Relaxed point defects in LiP3H2 (Pna21)

Each is one defect in a periodic cell, named by the atoms that it adds and removes. Nearby atoms may have rearranged, and its site needn't be the most stable one. Unless it was free, the lattice is the bulk crystal's, which may come from another functional.

P in place of one H atom (H31Li16P49, charge +1, atomic moments summing to 0.5 μB), relaxed in r2SCAN:
96
Lattice="-7.8305 0 9.811 -7.8305 0 -9.811 -7.8305 -10.5186 0" pbc="T T T"
Li -6.922 -0.159 -8.068
Li -10.822 -2.487 -7.971
H -13.137 -7.181 -6.026
H -9.197 -0.719 -5.992
H -7.881 -3.515 -5.941
H -15.606 -8.696 -5.825
H -11.686 -4.469 -5.806
P -10.005 -7.06 -5.668
P -6.143 -0.962 -5.741
P -13.953 -6.077 -5.629
P -10.049 -1.805 -5.626
P -12.349 -10.242 -4.871
P -8.48 -3.078 -4.73
P -16.242 -8.269 -4.629
P -12.339 -4.925 -4.631
P -7.021 -1.732 -3.879
P -14.827 -6.865 -3.775
P -10.93 -6.359 -3.808
P -10.877 -1.062 -3.736
Li -12.71 -8.169 -3.391
Li -8.828 -5.109 -3.154
Li -16.493 -10.42 -3.1
Li -16.601 -5.115 -3.104
Li -12.715 -2.787 -3.145
Li -4.885 -2.798 -3.1
P -13.968 -9.893 -1.678
H -14.333 -4.467 -1.174
H -18.018 -8.57 -1.104
H -11.819 -5.926 -1.079
H -6.463 -4.53 -1.08
H -10.305 -3.183 -1.097
H -3.555 -1.183 -1.095
H -10.608 -8.551 -1.021
H -7.913 -7.055 -0.957
H -15.782 -1.783 -0.968
H -11.766 -0.811 -0.916
P -21.348 -8.73 -0.78
P -9.556 -4.356 -0.779
P -13.514 -3.371 -0.765
P -17.333 -9.739 -0.66
P -9.67 -9.595 -0.746
P -17.383 -4.451 -0.728
P -5.654 -3.431 -0.662
H -7.894 -1.772 -0.692
P -13.353 -8.155 -0.601
H -15.85 -6.962 -0.619
P -11.197 -5.512 0.12
P -3.283 -0.501 0.117
P -7.262 -7.529 0.213
P -15.122 -2.208 0.217
P -13.164 -10.126 0.318
P -18.967 -5.634 0.273
P -11.178 -0.345 0.288
P -7.265 -2.364 0.436
P -15.194 -7.406 0.561
P -20.439 -9.45 1.083
P -8.709 -8.895 1.092
P -12.619 -4.183 1.064
P -16.523 -3.604 1.101
P -16.445 -9.019 1.198
P -4.725 -4.247 1.151
P -8.703 -3.793 1.151
Li -18.641 -7.733 1.776
Li -10.53 -7.347 1.755
Li -6.848 -5.48 1.761
Li -10.8 -2.504 1.79
Li -14.744 -5.265 1.924
Li -7.068 -0.353 1.993
H -19.51 -9.973 3.716
H -13.156 -2.069 3.691
H -13.105 -7.127 3.815
H -17.037 -5.929 3.789
H -9.179 -0.763 3.776
H -9.168 -5.95 3.893
H -5.239 -1.963 3.923
H -15.555 -8.661 3.976
H -11.641 -9.714 4.056
H -11.639 -4.423 4.089
H -7.706 -3.447 4.064
P -10.01 -7.054 4.233
P -13.91 -6.019 4.221
P -9.997 -1.868 4.173
P -6.048 -0.833 4.25
P -16.229 -8.216 5.143
P -12.289 -10.163 5.239
P -8.394 -2.989 5.219
P -12.303 -4.894 5.252
P -14.836 -6.822 6.039
P -10.952 -1.038 5.961
P -10.909 -6.327 6.09
P -7.025 -1.541 6.08
Li -16.688 -10.289 6.628
Li -12.725 -8.046 6.679
H -14.334 -9.846 8.676
H -10.395 -3.38 8.661
H -11.794 -6.081 8.907

P in place of one H atom (H31Li16P49, charge -1, atomic moments summing to 0.5 μB), loosely relaxed in r2SCAN:
96
Lattice="-7.8305 0 9.811 -7.8305 0 -9.811 -7.8305 -10.5186 0" pbc="T T T"
Li -10.794 -2.456 -8.082
Li -6.909 -0.172 -8.064
H -9.212 -0.77 -6.09
H -13.178 -7.124 -6.028
H -9.255 -5.969 -5.963
H -7.978 -3.585 -6.008
H -15.557 -8.617 -5.784
H -11.6 -4.472 -5.766
P -10.098 -1.816 -5.691
P -6.183 -0.974 -5.727
P -10.05 -7.104 -5.613
P -13.95 -5.986 -5.639
P -12.415 -10.198 -4.865
P -8.556 -3.122 -4.797
P -16.215 -8.181 -4.602
P -12.304 -4.907 -4.612
P -7.086 -1.822 -3.913
P -14.83 -6.734 -3.776
P -10.979 -6.398 -3.754
P -10.873 -1.013 -3.804
Li -12.869 -8.202 -3.21
Li -8.86 -5.14 -3.165
Li -12.699 -2.749 -3.162
Li -16.644 -5.049 -3.143
Li -4.89 -2.721 -3.103
Li -16.34 -10.364 -3.017
P -13.923 -10.141 -1.857
H -18.168 -8.669 -1.105
H -10.434 -8.608 -1.068
H -14.272 -4.553 -1.146
H -6.454 -4.601 -1.097
H -10.363 -3.324 -1.132
H -7.864 -1.868 -0.971
H -7.873 -7.037 -0.933
H -11.769 -6.124 -0.881
H -15.725 -1.842 -0.949
H -11.867 -0.849 -0.876
P -21.295 -8.683 -0.763
H -15.722 -7.115 -0.779
P -5.623 -3.489 -0.763
P -13.459 -3.447 -0.756
H -4.192 -0.545 -0.772
P -17.4 -9.801 -0.694
P -9.589 -9.696 -0.691
P -17.373 -4.467 -0.731
P -9.545 -4.429 -0.747
P -13.422 -8.639 -0.546
P -7.218 -7.502 0.237
P -15.067 -2.278 0.23
P -7.203 -2.276 0.214
P -18.961 -5.637 0.285
P -11.126 -5.599 0.27
P -11.219 -0.377 0.295
P -15.111 -7.572 0.42
P -3.341 -0.314 0.389
P -20.454 -9.458 1.106
P -8.633 -8.89 1.108
P -12.57 -4.217 1.099
P -4.723 -4.222 1.1
P -16.477 -3.673 1.103
P -8.632 -3.663 1.092
P -16.522 -9.039 1.17
P -12.432 -9.356 1.329
Li -6.756 -0.136 1.668
Li -18.617 -7.77 1.796
Li -10.684 -7.635 1.824
Li -14.697 -5.427 1.793
Li -6.851 -5.404 1.751
Li -10.769 -2.474 1.769
H -19.6 -9.995 3.693
H -13.146 -2.039 3.696
H -9.203 -0.704 3.742
H -13.108 -7.141 3.804
H -5.32 -1.871 3.788
H -9.191 -5.896 3.859
H -11.709 -9.659 4.013
H -15.612 -8.721 4.009
H -11.685 -4.42 4.044
H -7.784 -3.418 4.011
P -9.993 -7.025 4.208
P -13.934 -6.044 4.192
P -10.031 -1.793 4.152
P -6.122 -0.757 4.181
P -12.327 -10.147 5.195
P -16.254 -8.248 5.183
P -12.34 -4.882 5.217
P -8.441 -2.943 5.177
P -14.843 -6.838 6.026
P -7.024 -1.542 6.028
P -10.989 -0.988 5.952
P -10.924 -6.294 6.053
Li -16.7 -10.332 6.691
Li -12.707 -8.047 6.663
H -14.298 -9.773 8.651
H -10.377 -3.374 8.697
H -11.772 -6.119 8.925

H in place of one Li atom (H33Li15P48, charge -2), loosely relaxed in r2SCAN:
96
Lattice="-7.8305 0 9.811 -7.8305 0 -9.811 -7.8305 -10.5186 0" pbc="T T T"
Li -10.853 -2.559 -8.08
Li -6.816 -0.225 -8.062
H -13.346 -7.004 -6.211
H -9.217 -0.772 -6.069
H -15.594 -8.667 -5.873
H -7.855 -3.532 -5.87
H -11.695 -4.437 -5.761
P -10.082 -7.197 -5.72
P -10.061 -1.853 -5.671
P -6.099 -0.92 -5.671
P -14.058 -5.901 -5.647
P -16.236 -8.239 -4.68
P -8.483 -3.066 -4.686
P -12.366 -10.277 -4.609
P -12.345 -4.96 -4.612
P -10.955 -6.442 -3.861
P -14.825 -6.861 -3.803
P -7.021 -1.703 -3.844
P -10.89 -1.075 -3.795
Li -16.567 -10.402 -3.199
Li -12.744 -8.129 -3.167
Li -8.928 -5.175 -3.081
Li -16.623 -5.14 -3.1
Li -4.915 -2.946 -3.119
Li -12.671 -2.841 -3.085
H -10.742 -3.614 -1.736
H -18.172 -8.645 -1.204
H -10.327 -8.632 -1.093
H -14.325 -4.54 -1.118
H -11.746 -0.808 -1.095
H -14.199 -9.883 -1.028
H -15.662 -7.089 -0.958
H -6.618 -4.633 -0.972
H -7.84 -2.128 -1.032
H -19.544 -6.2 -0.882
H -11.907 -6.173 -0.886
P -9.751 -4.246 -0.918
H -15.749 -1.833 -0.869
H -4.023 -0.787 -0.857
P -17.333 -9.737 -0.823
P -21.301 -8.78 -0.766
H -7.825 -7.072 -0.803
P -5.583 -3.675 -0.768
P -9.531 -9.753 -0.709
P -13.418 -8.723 -0.718
P -17.35 -4.525 -0.725
P -13.491 -3.457 -0.697
P -6.886 -2.064 0.013
P -11.117 -5.562 0.133
P -11.096 -0.444 0.113
P -15.052 -7.563 0.234
P -7.155 -7.596 0.335
P -18.94 -5.687 0.297
P -15.09 -2.309 0.296
P -3.334 -0.354 0.308
P -20.345 -9.599 1.029
P -16.486 -8.962 1.045
P -8.604 -8.999 1.134
P -4.755 -4.367 1.131
P -12.58 -4.271 1.116
P -16.505 -3.721 1.129
P -12.518 -9.408 1.164
Li -10.378 -2.721 1.163
Li -18.627 -7.814 1.698
Li -10.678 -7.641 1.651
Li -14.692 -5.46 1.726
P -7.95 -2.877 1.68
Li -6.9 -0.184 1.738
H -7.285 -2.029 2.636
H -17.1 -6.091 3.695
H -13.166 -7.256 3.757
H -9.191 -5.972 3.764
H -13.088 -2.007 3.759
H -5.27 -1.781 3.765
H -9.319 -0.803 3.836
H -11.771 -4.495 3.911
H -19.515 -9.803 4.05
H -15.631 -8.815 3.982
H -11.66 -9.634 4.088
P -10.016 -7.075 4.131
P -13.991 -6.152 4.128
H -7.785 -3.575 4.174
P -10.06 -1.954 4.235
P -6.09 -0.707 4.221
P -16.305 -8.321 5.13
P -12.393 -4.958 5.099
P -12.295 -10.135 5.256
P -8.415 -2.987 5.306
P -14.902 -6.905 5.979
P -10.939 -6.304 5.97
P -6.963 -1.566 6.053
P -10.972 -1.156 6.085
Li -16.672 -10.418 6.686
Li -12.734 -8.034 6.701
H -14.281 -9.885 8.64
H -10.354 -3.441 8.679

H in place of one Li atom (H33Li15P48, charge -1, atomic moments summing to 0.5 μB), loosely relaxed in r2SCAN:
96
Lattice="-7.8305 0 9.811 -7.8305 0 -9.811 -7.8305 -10.5186 0" pbc="T T T"
Li -10.798 -2.464 -8.074
Li -6.836 -0.218 -8.098
H -13.301 -7.018 -6.162
H -9.212 -0.744 -6.037
H -15.572 -8.681 -5.856
H -7.839 -3.516 -5.839
P -10.072 -7.132 -5.655
H -11.691 -4.437 -5.729
P -10.048 -1.835 -5.653
P -6.112 -0.894 -5.709
P -14.038 -5.923 -5.615
P -12.328 -10.268 -4.708
P -16.227 -8.253 -4.671
P -8.463 -3.03 -4.659
P -12.355 -4.933 -4.576
P -7.003 -1.648 -3.85
P -14.827 -6.871 -3.779
P -10.956 -6.395 -3.793
P -10.914 -1.057 -3.791
Li -16.588 -10.381 -3.184
Li -12.728 -8.143 -3.19
Li -4.881 -2.898 -3.224
Li -16.649 -5.169 -3.065
Li -8.879 -5.12 -3.073
Li -12.699 -2.813 -3.098
H -10.759 -3.481 -1.511
H -18.198 -8.683 -1.161
H -22.071 -9.939 -1.148
H -14.221 -9.852 -1.062
H -10.326 -8.588 -1.127
H -14.348 -4.587 -1.102
H -6.532 -4.566 -1.061
H -7.981 -2.269 -1.062
H -15.665 -7.084 -0.948
H -7.755 -7.101 -0.879
H -11.925 -6.138 -0.915
H -15.799 -1.873 -0.891
H -11.683 -0.934 -0.945
H -3.982 -0.775 -0.92
P -17.328 -9.748 -0.777
P -9.517 -9.708 -0.764
P -21.254 -8.83 -0.771
P -9.769 -4.245 -0.816
P -5.557 -3.546 -0.845
P -13.419 -8.712 -0.739
P -17.412 -4.541 -0.675
P -13.531 -3.477 -0.722
P -6.995 -2.067 -0.063
P -15.036 -7.548 0.237
P -11.173 -5.592 0.165
P -11.046 -0.457 0.23
P -3.295 -0.341 0.245
P -7.11 -7.603 0.283
P -19.055 -5.629 0.349
P -15.125 -2.322 0.276
P -20.331 -9.604 1.065
P -12.505 -9.432 1.123
P -8.592 -8.974 1.088
P -16.477 -8.932 1.075
P -12.611 -4.247 1.106
P -4.787 -4.159 1.108
P -16.518 -3.728 1.152
Li -10.478 -2.738 1.421
P -7.874 -3.197 1.589
Li -10.676 -7.671 1.674
Li -6.837 -0.137 1.697
Li -18.641 -7.779 1.755
Li -14.713 -5.458 1.758
H -7.513 -2.157 2.533
H -13.133 -2.006 3.72
H -13.17 -7.271 3.777
H -17.092 -6.019 3.778
H -9.176 -5.983 3.782
H -5.296 -1.883 3.757
H -9.183 -0.85 3.757
H -19.511 -9.79 3.933
H -11.732 -4.535 3.897
H -11.674 -9.685 4.014
H -15.642 -8.761 3.998
P -10.001 -7.09 4.14
P -13.978 -6.151 4.138
P -9.972 -1.977 4.136
H -7.719 -3.657 4.237
P -6.104 -0.781 4.169
P -12.367 -4.965 5.09
P -12.324 -10.162 5.183
P -16.297 -8.281 5.164
P -8.398 -3.016 5.31
P -14.877 -6.874 6.007
P -10.938 -6.33 5.976
P -6.977 -1.56 6.034
P -10.928 -1.161 5.953
Li -16.668 -10.404 6.649
Li -12.731 -8.071 6.672
H -10.36 -3.423 8.707
H -11.852 -6.139 8.991

H in place of one Li atom (H33Li15P48, charge +1, atomic moments summing to 0.5 μB), loosely relaxed in r2SCAN:
96
Lattice="-7.8305 0 9.811 -7.8305 0 -9.811 -7.8305 -10.5186 0" pbc="T T T"
Li -10.678 -2.306 -7.99
Li -6.858 -0.172 -8.049
H -13.276 -7.049 -6.074
H -9.176 -0.675 -5.949
H -15.511 -8.606 -5.827
H -7.797 -3.441 -5.79
P -9.999 -7.073 -5.67
H -11.648 -4.391 -5.734
P -13.985 -5.917 -5.565
P -10.014 -1.776 -5.594
P -6.122 -0.835 -5.638
P -12.344 -10.178 -4.662
P -16.208 -8.205 -4.657
P -12.294 -4.889 -4.571
P -8.435 -2.977 -4.609
P -10.904 -6.362 -3.804
P -7.003 -1.584 -3.771
P -10.943 -1.017 -3.764
P -14.845 -6.788 -3.744
Li -16.617 -10.324 -3.18
Li -12.73 -8.064 -3.173
Li -4.912 -2.848 -3.183
Li -16.654 -5.069 -3.142
Li -8.789 -5.105 -3.134
Li -12.71 -2.781 -3.099
H -14.261 -9.804 -1.137
H -18.195 -8.63 -1.143
H -10.34 -8.552 -1.137
H -14.297 -4.558 -1.102
H -10.46 -3.306 -1.117
H -7.814 -7.115 -0.969
H -11.748 -0.855 -0.957
H -15.712 -7.093 -0.947
H -11.908 -6.066 -0.904
H -6.471 -4.744 -0.904
H -7.933 -1.879 -0.941
H -15.781 -1.839 -0.898
H -3.933 -0.78 -0.944
P -17.356 -9.721 -0.762
P -9.519 -9.66 -0.764
P -21.271 -8.774 -0.792
P -13.449 -8.693 -0.753
P -9.664 -4.436 -0.757
P -17.408 -4.427 -0.728
P -5.752 -3.528 -0.746
P -13.501 -3.438 -0.713
P -15.061 -7.537 0.235
P -7.143 -7.529 0.214
P -18.981 -5.671 0.2
P -11.113 -0.392 0.225
P -3.287 -0.311 0.232
P -11.232 -5.621 0.264
P -15.118 -2.287 0.275
P -7.322 -2.317 0.264
P -4.603 -4.092 1.034
P -20.382 -9.531 1.067
P -12.552 -9.459 1.097
P -16.469 -8.949 1.09
P -8.586 -8.914 1.077
P -12.62 -4.211 1.141
P -8.706 -3.766 1.089
P -16.523 -3.7 1.147
Li -10.726 -7.724 1.747
H -5.567 -4.875 1.741
Li -18.624 -7.808 1.777
Li -14.719 -5.456 1.77
Li -10.866 -2.457 1.784
Li -6.843 -0.159 1.757
H -13.159 -7.209 3.783
H -17.012 -5.96 3.778
H -9.16 -5.936 3.789
H -13.133 -1.946 3.803
H -5.264 -1.936 3.789
H -9.21 -0.685 3.805
H -19.512 -9.75 3.97
H -11.667 -9.741 3.953
H -15.562 -8.679 3.97
H -11.696 -4.46 3.965
H -7.777 -3.476 4.002
P -9.979 -7.05 4.14
P -6.1 -0.834 4.145
P -13.954 -6.087 4.169
P -10.005 -1.814 4.164
P -12.345 -10.154 5.129
P -16.238 -8.252 5.143
P -12.333 -4.931 5.143
P -8.414 -2.978 5.168
P -14.842 -6.846 6.024
P -10.91 -6.325 5.995
P -6.992 -1.58 6.008
P -10.948 -1.086 6.005
Li -16.627 -10.364 6.644
Li -12.708 -8.074 6.636
H -14.259 -9.884 8.646
H -10.432 -3.334 8.739
H -11.867 -6.006 8.832

H in place of one P atom (H33Li16P47, charge +2), loosely relaxed in r2SCAN:
96
Lattice="-7.8305 0 9.811 -7.8305 0 -9.811 -7.8305 -10.5186 0" pbc="T T T"
Li -6.736 -0.146 -8.111
Li -10.727 -2.366 -7.967
H -13.113 -7.181 -6.05
H -15.587 -8.614 -5.894
H -11.679 -4.406 -5.871
P -9.955 -7.058 -5.714
P -13.923 -6.061 -5.678
P -6.02 -0.794 -5.695
H -7.981 -3.316 -5.646
H -9.289 -0.296 -5.409
P -9.994 -1.525 -5.32
P -12.268 -10.123 -4.704
P -16.227 -8.193 -4.7
P -12.309 -4.906 -4.7
P -8.429 -2.797 -4.402
P -10.874 -6.291 -3.869
P -14.808 -6.815 -3.818
P -6.804 -1.527 -3.781
P -11.256 -1.077 -3.57
Li -12.646 -8.032 -3.204
Li -16.643 -5.092 -3.093
Li -8.821 -5.042 -3.096
Li -12.921 -3.026 -3.055
Li -4.752 -2.79 -3.09
Li -15.766 -9.992 -2.962
H -18.808 -9.232 -2.157
P -18.078 -10.435 -1.972
H -14.276 -9.803 -1.074
H -10.315 -8.549 -1.06
H -15.476 -6.909 -1.098
H -6.383 -4.587 -1.084
H -10.422 -3.358 -1.081
H -14.426 -4.677 -0.955
H -7.873 -7.054 -0.863
H -11.785 -6.108 -0.912
H -15.695 -1.864 -0.866
H -7.892 -1.812 -0.949
H -12.433 -1.186 -0.881
H -3.929 -0.795 -0.902
P -21.335 -8.716 -0.846
P -9.507 -9.675 -0.715
P -13.414 -8.71 -0.735
P -9.567 -4.453 -0.735
P -13.533 -3.598 -0.681
P -5.605 -3.443 -0.728
P -17.356 -4.404 -0.64
P -11.366 -0.628 -0.119
P -14.993 -7.416 0.134
P -7.254 -2.308 0.218
H -16.027 -8.373 0.289
P -7.189 -7.554 0.277
P -11.127 -5.662 0.267
P -18.98 -5.554 0.323
P -15.033 -2.302 0.312
P -3.273 -0.33 0.269
P -20.203 -9.518 0.847
P -12.542 -9.46 1.132
P -8.589 -8.959 1.148
P -8.662 -3.688 1.11
P -12.56 -4.291 1.151
P -4.728 -4.134 1.166
P -16.481 -3.639 1.228
Li -6.848 -5.402 1.744
Li -10.8 -2.5 1.728
Li -10.714 -7.726 1.772
Li -18.892 -7.619 1.843
Li -6.484 -0.518 1.81
Li -14.707 -5.378 1.856
H -16.975 -5.945 3.722
H -13.019 -1.891 3.735
H -13.15 -7.117 3.838
H -9.259 -5.936 3.803
H -9.163 -0.73 3.77
H -19.419 -9.682 3.942
H -15.473 -8.616 4
H -11.635 -4.427 4.039
H -7.785 -3.461 4.001
H -5.183 -1.936 4.004
H -11.709 -9.807 4.118
P -10.03 -1.802 4.145
P -10.054 -7.058 4.187
P -13.934 -5.982 4.212
P -6.135 -0.906 4.286
P -16.195 -8.195 5.149
P -12.298 -4.87 5.215
P -8.489 -3.025 5.155
P -12.522 -10.073 5.252
P -14.875 -6.73 6.046
P -10.879 -1.001 6.002
P -10.917 -6.314 6.06
P -7.09 -1.656 6.095
Li -16.622 -10.306 6.674
Li -12.804 -7.887 6.684
H -14.329 -9.836 8.644
H -10.334 -3.294 8.78
H -11.802 -5.991 8.951

H in place of one P atom (H33Li16P47, charge -2), loosely relaxed in r2SCAN:
96
Lattice="-7.8305 0 9.811 -7.8305 0 -9.811 -7.8305 -10.5186 0" pbc="T T T"
Li -14.629 -10.441 -8.088
Li -10.78 -2.512 -8.104
H -13.254 -7.044 -6.165
H -9.247 -0.683 -6.123
H -15.697 -8.68 -5.867
H -7.761 -3.408 -5.852
H -11.752 -4.387 -5.816
P -14.052 -5.961 -5.678
P -10.03 -1.797 -5.687
P -6.085 -0.755 -5.655
P -10.02 -7.064 -5.629
P -16.307 -8.212 -4.672
P -12.406 -4.885 -4.659
P -8.414 -2.937 -4.683
P -12.3 -10.169 -4.617
P -14.845 -6.858 -3.825
P -10.974 -6.282 -3.818
P -6.991 -1.554 -3.811
P -10.906 -1.022 -3.827
Li -16.617 -10.327 -3.16
Li -8.854 -5.039 -3.186
Li -12.723 -8.06 -3.14
Li -16.599 -5.083 -3.137
Li -12.703 -2.751 -3.145
Li -4.884 -2.787 -3.081
H -14.306 -9.813 -1.163
H -8.315 -6.742 -1.246
H -18.178 -8.72 -1.091
H -6.318 -4.748 -1.109
H -14.298 -4.422 -1.132
H -10.328 -8.604 -0.955
H -11.907 -6.03 -1.026
H -10.436 -3.239 -0.983
H -3.944 -0.743 -0.968
H -15.716 -7.14 -0.899
H -11.725 -0.857 -0.871
H -19.364 -6.215 -0.847
P -9.626 -4.404 -0.811
H -7.816 -2.031 -0.826
H -15.638 -1.677 -0.813
P -17.307 -9.8 -0.72
P -13.445 -8.752 -0.743
H -8.44 -7.287 -0.724
P -17.249 -4.405 -0.717
P -5.541 -3.629 -0.679
P -13.432 -3.363 -0.72
P -21.067 -8.304 -0.585
P -9.46 -9.635 -0.459
P -11.199 -5.647 0.144
P -15.036 -7.588 0.264
P -18.765 -5.655 0.311
P -7.183 -2.537 0.34
P -14.977 -2.18 0.338
P -11.08 -0.4 0.309
P -3.302 -0.388 0.257
Li -7.101 -6.975 0.858
P -12.606 -9.556 1.114
P -20.274 -9.403 1.112
P -16.415 -9.017 1.129
P -12.549 -4.238 1.087
P -8.598 -4.013 1.076
P -16.393 -3.618 1.139
P -4.646 -4.419 1.16
P -8.716 -8.942 1.428
Li -14.665 -5.436 1.741
Li -10.631 -2.589 1.709
Li -6.845 -0.299 1.729
Li -18.492 -7.781 1.795
Li -10.81 -7.804 1.756
H -13.125 -7.156 3.814
H -17.02 -5.963 3.816
H -9.238 -5.939 3.761
H -13.113 -1.868 3.762
H -5.311 -1.891 3.832
H -9.2 -0.722 3.779
H -19.482 -9.676 4.03
H -11.679 -9.698 3.961
H -11.732 -4.399 3.991
H -15.627 -8.73 4.109
H -7.705 -3.422 4.05
P -10.076 -7.023 4.159
P -13.956 -6.055 4.179
P -9.997 -1.837 4.176
P -6.117 -0.77 4.196
P -12.32 -10.121 5.155
P -12.364 -4.867 5.174
P -8.379 -2.948 5.206
P -16.271 -8.201 5.259
P -10.926 -6.235 6.03
P -10.882 -1.056 6.035
P -14.83 -6.795 6.052
P -7.003 -1.513 6.063
Li -12.66 -8.037 6.815
Li -16.639 -10.292 6.894
H -10.293 -3.341 8.721
H -14.315 -9.168 8.86

H in place of one P atom (H33Li16P47, charge -1, atomic moments summing to 0.5 μB), loosely relaxed in r2SCAN:
96
Lattice="-7.8305 0 9.811 -7.8305 0 -9.811 -7.8305 -10.5186 0" pbc="T T T"
Li -10.835 -2.585 -8.075
Li -6.791 -0.083 -8.055
H -13.227 -7.119 -6.127
H -9.266 -0.665 -6.084
H -11.759 -4.421 -5.851
H -7.809 -3.394 -5.891
H -15.623 -8.738 -5.817
P -14.043 -6.027 -5.692
P -10.068 -1.776 -5.682
P -10.023 -7.062 -5.648
P -6.108 -0.797 -5.628
P -12.413 -4.903 -4.687
P -8.458 -2.953 -4.708
P -12.333 -10.178 -4.606
P -16.255 -8.27 -4.634
P -14.832 -6.867 -3.807
P -10.973 -6.285 -3.833
P -7.024 -1.607 -3.801
P -10.927 -1.042 -3.795
Li -16.63 -5.131 -3.16
Li -8.875 -5.025 -3.211
Li -12.735 -2.783 -3.153
Li -4.876 -2.818 -3.165
Li -16.625 -10.368 -3.136
Li -12.709 -8.06 -3.139
H -8.182 -6.545 -1.269
H -6.422 -4.616 -1.289
H -14.186 -9.853 -1.106
H -18.166 -8.643 -1.067
H -14.302 -4.484 -1.124
H -19.41 -6.261 -0.984
H -11.879 -6.003 -1.035
H -10.443 -3.157 -0.969
H -10.286 -8.494 -0.942
H -15.66 -7.16 -0.906
H -7.834 -1.964 -0.856
H -11.789 -0.787 -0.885
H -3.753 -0.709 -0.888
P -9.634 -4.326 -0.841
P -5.575 -3.582 -0.776
H -15.731 -1.769 -0.843
P -17.33 -9.754 -0.731
P -13.376 -8.745 -0.709
H -8.304 -7.081 -0.733
P -17.315 -4.462 -0.746
P -13.476 -3.39 -0.722
P -9.391 -9.536 -0.529
P -21.321 -8.426 -0.331
P -11.181 -5.59 0.132
P -18.854 -5.732 0.209
P -15.003 -7.601 0.273
P -7.17 -2.47 0.294
P -15.069 -2.25 0.318
P -11.095 -0.39 0.287
P -3.163 -0.305 0.344
Li -6.997 -6.322 0.967
P -4.781 -4.526 1.049
P -8.585 -3.949 1.048
P -16.399 -9.027 1.121
P -12.562 -4.226 1.091
P -16.466 -3.705 1.128
P -20.27 -9.497 1.246
P -12.511 -9.503 1.168
P -8.408 -8.773 1.226
Li -10.661 -7.713 1.657
Li -14.664 -5.458 1.743
Li -10.654 -2.571 1.717
Li -6.787 -0.269 1.741
Li -18.49 -7.796 1.788
H -13.142 -7.208 3.803
H -17.025 -5.957 3.8
H -9.223 -6.01 3.799
H -13.121 -1.9 3.789
H -9.201 -0.719 3.799
H -5.31 -1.865 3.862
H -19.523 -9.701 4.031
H -11.658 -4.478 3.998
H -7.732 -3.435 4.041
H -11.753 -9.592 4.113
H -15.623 -8.717 4.083
P -10.034 -7.123 4.169
P -13.941 -6.081 4.161
P -10.013 -1.83 4.178
P -6.136 -0.761 4.235
P -16.275 -8.2 5.234
P -12.324 -4.939 5.164
P -8.414 -2.975 5.199
P -12.374 -10.131 5.271
P -14.845 -6.784 6.032
P -10.936 -6.357 6.025
P -10.904 -1.06 6.037
P -7.04 -1.548 6.075
Li -16.653 -10.295 6.815
Li -12.788 -8.045 6.929
H -10.355 -3.389 8.704
H -14.305 -9.467 8.941
